Relaxed structures: Rb4IrO4

One point defect at a time was put into Rb4IrO4: Rb vacancy (4-fold site); Rb vacancy (6-fold site); O interstitial. The perfect cell has 36 atoms. Its lattice was held, and the atoms relaxed.

Rb4IrO4 (C2/m), spin-polarized, relaxed in r2SCAN+rVV10:
{"group": "C2/m", "cell": {"a": 9.581, "b": 6.472, "c": 6.271, "beta": 105.84}, "sites": [["Ir", "2a", 0, 0, 0], ["O", "8j", 0.1069, 0.2088, 0.1935], ["Rb", "4i", 0.1206, 0.5, 0.8482], ["Rb", "4i", 0.1893, 0, 0.5944]]}

A neutral Rb vacancy (4-fold site) in Rb4IrO4 (C2/m), 36-atom cell, spin-polarized, relaxed in r2SCAN:
35
Lattice="-1.8481 6.5187 6.1051 -1.8481 -6.5187 6.1051 9.689 0 0.0295" pbc="T T T"
Rb 3.352 0 1.032
Rb 7.405 0 2.63
Rb 5.537 -3.24 3.643
Rb 5.537 3.24 3.643
O 7.135 -5.174 4.89
O 7.135 5.174 4.89
O 2.322 -4.645 5.013
O 2.395 -1.989 4.98
O 7.05 -1.349 5.041
O 7.05 1.349 5.041
O 2.395 1.989 4.98
O 2.322 4.645 5.013
Rb -0.391 -3.146 5.162
Rb 4.409 0 5.176
Rb -0.391 3.146 5.162
Ir 3.017 -3.307 6.172
Ir 7.779 0 6.181
Ir 3.017 3.307 6.172
Rb 1.485 0 6.74
Rb 6.41 -3.281 7.025
Rb 6.41 3.281 7.025
O -1.123 -5.175 7.102
O -1.123 5.175 7.102
O 3.719 -4.641 7.344
O 3.685 -1.946 7.318
O -1.177 -1.357 7.288
O -1.177 1.357 7.288
O 3.685 1.946 7.318
O 3.719 4.641 7.344
Rb 0.304 -3.358 8.648
Rb 5.2 0 8.585
Rb 0.304 3.358 8.648
Rb -1.042 0 9.722
Rb 2.581 0 11.405
Ir 6.015 0 12.13

A neutral Rb vacancy (4-fold site) in Rb4IrO4 (C2/m), 36-atom cell, spin-polarized, relaxed in PBEsol (doubtful):
35
Lattice="-1.8678 6.469 6.089 -1.8678 -6.469 6.089 9.6415 0 -0.0162" pbc="T T T"
Rb 3.343 0 0.996
Rb 7.356 0 2.604
Rb 5.502 -3.217 3.585
Rb 5.502 3.217 3.585
O 7.052 -5.126 4.837
O 7.052 5.126 4.837
O 2.28 -4.617 4.979
O 2.334 -1.965 4.951
O 6.981 -1.346 4.982
O 6.981 1.346 4.982
O 2.334 1.965 4.951
O 2.28 4.617 4.979
Rb 4.354 0 5.149
Rb -0.421 -3.123 5.165
Rb -0.421 3.123 5.165
Ir 2.976 -3.28 6.132
Ir 7.705 0 6.126
Ir 2.976 3.28 6.132
Rb 1.438 0 6.69
Rb 6.353 -3.259 6.943
Rb 6.353 3.259 6.943
O -1.12 -5.126 7.067
O -1.12 5.126 7.067
O 3.687 -4.61 7.295
O 3.651 -1.921 7.269
O -1.199 -1.356 7.273
O -1.199 1.356 7.273
O 3.651 1.921 7.269
O 3.687 4.61 7.295
Rb 5.134 0 8.538
Rb 0.25 -3.337 8.629
Rb 0.25 3.337 8.629
Rb -1.082 0 9.678
Rb 2.513 0 11.364
Ir 5.931 0 12.048

A neutral Rb vacancy (6-fold site) in Rb4IrO4 (C2/m), 36-atom cell, spin-polarized, relaxed in r2SCAN:
35
Lattice="-1.8481 6.5187 6.1051 -1.8481 -6.5187 6.1051 9.689 0 0.0295" pbc="T T T"
Ir 9.605 0 0.044
Rb 7.045 0 2.534
Rb 5.606 -3.303 3.609
Rb 0.725 0 3.616
Rb 5.606 3.303 3.609
O 2.499 -4.474 4.804
O 2.499 4.474 4.804
O 7.213 -5.173 4.915
O 7.213 5.173 4.915
O 2.267 -1.841 4.984
O 7.186 -1.348 4.986
O 7.186 1.348 4.986
O 2.267 1.841 4.984
Rb -0.396 -3.267 5.232
Rb 4.429 0 5.206
Rb -0.396 3.267 5.232
Ir 3.034 -3.192 6.081
Ir -1.829 0 6.144
Ir 3.034 3.192 6.081
Rb 6.383 -3.197 7.017
Rb 6.383 3.197 7.017
Rb 1.517 0 7.096
O 3.77 -4.504 7.219
O 3.77 4.504 7.219
O -1.431 -5.172 7.349
O 3.648 -1.853 7.29
O -1.156 -1.351 7.321
O -1.156 1.351 7.321
O 3.648 1.853 7.29
O -1.431 5.172 7.349
Rb 0.429 -3.465 8.541
Rb 0.429 3.465 8.541
Rb 5.282 0 8.625
Rb -0.985 0 9.901
Rb 2.413 0 11.471

A neutral Rb vacancy (6-fold site) in Rb4IrO4 (C2/m), 36-atom cell, spin-polarized, relaxed in PBEsol:
35
Lattice="-1.8678 6.469 6.089 -1.8678 -6.469 6.089 9.6415 0 -0.0162" pbc="T T T"
Ir 9.559 0 -0.004
Rb 6.992 0 2.498
Rb 5.567 -3.282 3.552
Rb 0.7 0 3.584
Rb 5.567 3.282 3.552
O 2.443 -4.453 4.778
O 2.443 4.453 4.778
O 7.15 -5.124 4.853
O 2.217 -1.819 4.946
O 7.117 -1.344 4.927
O 7.117 1.344 4.927
O 2.217 1.819 4.946
O 7.15 5.124 4.853
Rb -0.42 -3.244 5.238
Rb 4.37 0 5.183
Rb -0.42 3.244 5.238
Ir 2.992 -3.165 6.043
Ir 2.992 3.165 6.043
Ir -1.85 0 6.125
Rb 6.323 -3.179 6.934
Rb 6.323 3.179 6.934
Rb 1.485 0 7.031
O 3.745 -4.472 7.175
O 3.609 -1.825 7.245
O 3.609 1.825 7.245
O 3.745 4.472 7.175
O -1.442 -5.124 7.327
O -1.174 -1.346 7.295
O -1.174 1.346 7.295
O -1.442 5.124 7.327
Rb 0.379 -3.427 8.524
Rb 0.379 3.427 8.524
Rb 5.216 0 8.575
Rb -1.026 0 9.862
Rb 2.329 0 11.435

A neutral O interstitial in Rb4IrO4 (C2/m), 36-atom cell, spin-polarized, relaxed in r2SCAN:
37
Lattice="-1.8481 6.5187 6.1051 -1.8481 -6.5187 6.1051 9.689 0 0.0295" pbc="T T T"
Ir 9.668 0.039 0.091
Rb 3.351 0.132 0.993
O 0.512 -1.345 1.273
Rb 7.059 -0.082 2.524
Rb 6.21 3.259 3.342
Rb 5.592 -3.259 3.729
Rb 0.62 -0.02 3.689
O 2.306 -4.619 4.91
O 2.306 -1.899 4.91
O 4.249 3.259 4.898
O 7.257 -5.12 4.967
O 7.257 -1.399 4.967
O 7.181 1.272 4.963
O 7.181 5.247 4.963
Rb 4.379 0.157 5.2
O 1.909 1.911 5.233
O 1.909 4.607 5.233
Rb -0.332 -3.259 5.283
Rb -0.553 3.259 5.308
Ir 3.044 -3.259 6.05
Ir 2.91 3.259 6.147
Ir 7.82 -0.039 6.196
Rb 6.5 -3.259 6.95
Rb 6.272 3.259 6.93
Rb 1.503 -0.132 7.098
O 3.798 -4.632 7.154
O 3.798 -1.887 7.154
O -1.152 -5.156 7.363
O -1.152 -1.363 7.363
O -1.336 1.345 7.378
O 3.455 1.933 7.411
O 3.455 4.585 7.411
Rb 5.211 0.082 8.629
Rb 0.327 3.259 8.619
Rb 0.435 -3.259 8.829
Rb -1.228 0.02 9.794
Rb 2.53 -0.157 11.305

A neutral O interstitial in Rb4IrO4 (C2/m), 36-atom cell, spin-polarized, relaxed in PBEsol:
37
Lattice="-1.8678 6.469 6.089 -1.8678 -6.469 6.089 9.6415 0 -0.0162" pbc="T T T"
Ir 9.622 0.03 0.039
Rb 3.347 0.114 0.96
O 0.489 -1.345 1.27
Rb 7.018 -0.09 2.48
Rb 6.123 3.235 3.293
Rb 5.551 -3.235 3.682
Rb 0.607 -0.004 3.67
O 4.152 3.235 4.786
O 7.212 -5.08 4.908
O 2.236 -4.585 4.898
O 2.236 -1.884 4.898
O 7.212 -1.389 4.908
O 7.142 1.273 4.888
O 7.142 5.196 4.888
Rb 4.302 0.201 5.164
O 1.907 1.853 5.176
O 1.907 4.616 5.176
Rb -0.358 -3.235 5.314
Rb -0.516 3.235 5.331
Ir 3.01 -3.235 6.006
Ir 7.754 -0.03 6.128
Ir 2.873 3.235 6.132
Rb 6.187 3.235 6.805
Rb 6.429 -3.235 6.886
Rb 1.479 -0.114 7.049
O 3.79 -4.598 7.082
O 3.79 -1.871 7.082
O -1.193 -5.124 7.342
O -1.193 -1.345 7.342
O -1.379 1.345 7.359
O 3.403 1.907 7.408
O 3.403 4.562 7.408
Rb 5.15 0.09 8.569
Rb 0.262 3.235 8.613
Rb 0.37 -3.235 8.849
Rb -1.261 0.004 9.759
Rb 2.434 -0.201 11.253

A neutral O interstitial in Rb4IrO4 (C2/m), 36-atom cell, spin-polarized, relaxed in r2SCAN+rVV10:
37
Lattice="-1.7787 6.472 6.013 -1.7787 -6.472 6.013 9.5802 0 0.1063" pbc="T T T"
Ir 9.557 0.041 0.172
Rb 3.308 0.126 1.047
O 0.51 -1.342 1.275
Rb 7.007 -0.082 2.529
Rb 6.211 3.236 3.345
Rb 5.545 -3.236 3.739
Rb 0.63 -0.018 3.667
O 7.223 -5.077 4.948
O 2.331 -4.594 4.852
O 2.331 -1.878 4.852
O 7.223 -1.395 4.948
O 4.258 3.236 4.859
O 7.136 1.267 4.957
O 7.136 5.205 4.957
Rb 4.374 0.163 5.134
Rb -0.272 -3.236 5.173
O 1.927 1.887 5.184
Rb -0.504 3.236 5.203
O 1.927 4.585 5.184
Ir 3.052 -3.236 6.001
Ir 2.919 3.236 6.101
Ir 7.779 -0.041 6.185
Rb 6.485 -3.236 6.91
Rb 6.242 3.236 6.928
O 3.794 -4.608 7.106
O 3.794 -1.864 7.106
Rb 1.529 -0.126 7.06
O -1.086 -5.105 7.272
O -1.086 -1.367 7.272
O -1.269 1.342 7.288
O 3.465 1.91 7.363
O 3.465 4.562 7.363
Rb 5.229 0.082 8.542
Rb 0.412 3.236 8.483
Rb 0.534 -3.236 8.699
Rb -1.149 0.018 9.68
Rb 2.595 -0.163 11.147
